Relaxed structures from a DFT study of gaseous BMe(OH); name: hydroxo(methyl)boron

They can include metastable forms and fragments. An ion may have rearranged or come apart. Learned potentials proposed many of the starting structures.

The neutral form of BMe(OH) (1 B, 1 C, 4 H and 1 O atoms, doublet), relaxed in ωB97X-D3(BJ):
7
pbc="F F F"
B -0.347 0.431 0.537
C 0.128 0 -0.892
H -0.732 -0.123 -1.556
H 0.697 -0.935 -0.866
H 0.75 0.784 -1.335
O -0.069 -0.271 1.654
H -0.428 0.114 2.458

The cation of BMe(OH) (1 B, 1 C, 4 H and 1 O atoms, charge +1, singlet), relaxed in ωB97X-D3(BJ):
7
pbc="F F F"
B -0.032 0.136 0.521
C 0.157 -0.227 -0.92
H -0.672 0.168 -1.517
H 0.197 -1.316 -1.03
H 1.096 0.207 -1.282
O -0.105 0.456 1.716
H -0.64 0.576 2.512

The anion of BMe(OH) (1 B, 1 C, 4 H and 1 O atoms, charge -1, singlet), relaxed in ωB97X-D3(BJ):
7
pbc="F F F"
B 0.613 -0.548 -0.383
C -0.753 0.306 -0.329
H -1.202 0.298 0.681
H -1.498 -0.011 -1.063
H -0.484 1.348 -0.568
O 1.254 -0.452 0.87
H 2.071 -0.941 0.791
